Relaxed crystal structures

LiCuSnO4 (C2/m), relaxed in r2SCAN:
{"group": "C2/m", "cell": {"a": 10.493, "b": 6.161, "c": 5.781, "beta": 122.22}, "sites": [["Li", "4i", 0.3816, 0, 0.6246], ["Cu", "2a", 0, 0, 0], ["Cu", "2c", 0, 0, 0.5], ["Sn", "4e", 0.25, 0.25, 0], ["O", "4i", 0.2283, 0, 0.2216], ["O", "4i", 0.2808, 0, 0.8087], ["O", "8j", 0.0153, 0.208, 0.7458]]}

CsSn4O8 (I4/m), relaxed in r2SCAN:
{"group": "I4/m", "cell": {"a": 10.789, "c": 3.287}, "sites": [["Cs", "2a", 0, 0, 0], ["Sn", "8h", 0.1515, 0.3372, 0], ["O", "8h", 0.0407, 0.666, 0], ["O", "8h", 0.2914, 0.6567, 0]]}

Nd2CuSnO6 (P21/m), relaxed in r2SCAN:
{"group": "P2_1/m", "cell": {"a": 7.734, "b": 7.707, "c": 8.511, "beta": 92.64}, "sites": [["Nd", "2e", 0.1977, 0.25, 0.2473], ["Nd", "2e", 0.2278, 0.25, 0.8097], ["Nd", "2e", 0.7098, 0.25, 0.232], ["Nd", "2e", 0.7115, 0.25, 0.7918], ["Cu", "2a", 0, 0, 0], ["Cu", "2b", 0.5, 0, 0], ["Sn", "2c", 0, 0, 0.5], ["Sn", "2d", 0.5, 0, 0.5], ["O", "2e", 0.0858, 0.25, 0.5419], ["O", "2e", 0.4732, 0.25, 0.4093], ["O", "2e", 0.5326, 0.25, 0.0083], ["O", "2e", 0.9648, 0.25, 0.9636], ["O", "4f", 0.0589, 0.5559, 0.7293], ["O", "4f", 0.2469, 0.5463, 0.4192], ["O", "4f", 0.2508, 0.0385, 0.0431], ["O", "4f", 0.4373, 0.054, 0.7243]]}
